Relaxed point defects in Y2FeCrO6 (P21/c)

Each is one defect in a periodic cell, named by the atoms that it adds and removes. Nearby atoms may have rearranged, and its site needn't be the most stable one. Unless it was free, the lattice is the bulk crystal's, which may come from another functional.

One O vacancy (Cr8Fe8O47Y16), relaxed in r2SCAN:
79
Lattice="0 -10.5109 0 7.5598 5.2554 5.559 -7.5832 -15.7663 5.5644" pbc="T T T"
Fe -0.001 -5.252 0.016
O -0.437 -12.12 1.091
O -0.436 -6.871 1.087
O 0.403 -9.497 1.68
O 0.4 -4.252 1.722
Y -1.916 -10.607 2.395
Y -1.922 -5.356 2.399
O 1.922 -7.293 2.539
O 1.901 -2.046 2.574
Fe -0.011 -13.129 2.782
Fe -0.009 -7.874 2.775
Cr 3.766 -2.614 2.774
O -1.944 -13.722 2.988
O -1.945 -8.456 2.994
Y 1.859 -10.398 3.178
Y 1.882 -5.166 3.156
O -3.386 -16.794 3.885
O -3.369 -11.543 3.892
O -0.459 -11.524 3.882
O 4.192 -6.299 3.899
O -0.436 -6.242 3.861
O 4.18 -1.023 3.893
O -4.23 -14.158 4.45
O 3.333 -8.919 4.443
O 0.416 -8.846 4.425
O 3.365 -3.674 4.428
O -4.233 -19.426 4.455
O 0.379 -14.098 4.507
Y -1.903 -13.026 5.136
Y -1.909 -7.804 5.178
Y 5.665 -2.518 5.176
Y 5.676 2.702 5.166
O -5.677 -16.342 5.345
O 1.895 -5.816 5.346
O -5.659 -21.616 5.355
O 1.862 -11.113 5.373
Fe 7.547 -5.262 5.55
Cr -3.807 -15.765 5.557
Fe -0.034 -15.747 5.551
Cr -3.793 -10.525 5.568
Fe -0.021 -10.527 5.608
Cr 3.747 -10.518 5.566
Cr 3.774 -5.277 5.56
O -1.946 -15.175 5.769
O -1.922 -9.965 5.804
O 5.63 -4.676 5.757
O 5.614 0.559 5.772
Y -5.697 -23.765 5.937
Y 1.958 -13.274 5.919
Y 1.874 -7.971 5.918
Y -5.688 -18.49 5.952
O -0.437 -6.868 6.641
O -3.381 -17.374 6.662
O -3.308 -12.115 6.681
O 4.194 -6.874 6.659
O 4.176 -1.625 6.66
O -4.224 -20.006 7.241
O -4.242 -14.752 7.233
O 0.392 -14.689 7.219
O 3.315 -9.491 7.227
O 3.341 -4.253 7.24
O 0.356 -9.554 7.276
Y -1.94 -15.866 7.958
Y -1.965 -10.552 8.02
O 1.866 -12.557 8.091
O 1.886 -7.301 8.113
Cr -3.801 -13.147 8.332
Fe -0.023 -13.124 8.312
Cr 3.754 -13.145 8.341
Fe -0.02 -7.878 8.334
Cr 3.75 -7.885 8.331
O -1.946 -18.921 8.549
O -1.933 -13.717 8.535
Y 1.846 -15.658 8.736
Y 1.865 -10.422 8.722
O -0.431 -16.751 9.416
O -0.454 -11.509 9.403
O 0.378 -19.394 10.031
O 0.38 -14.152 10.12
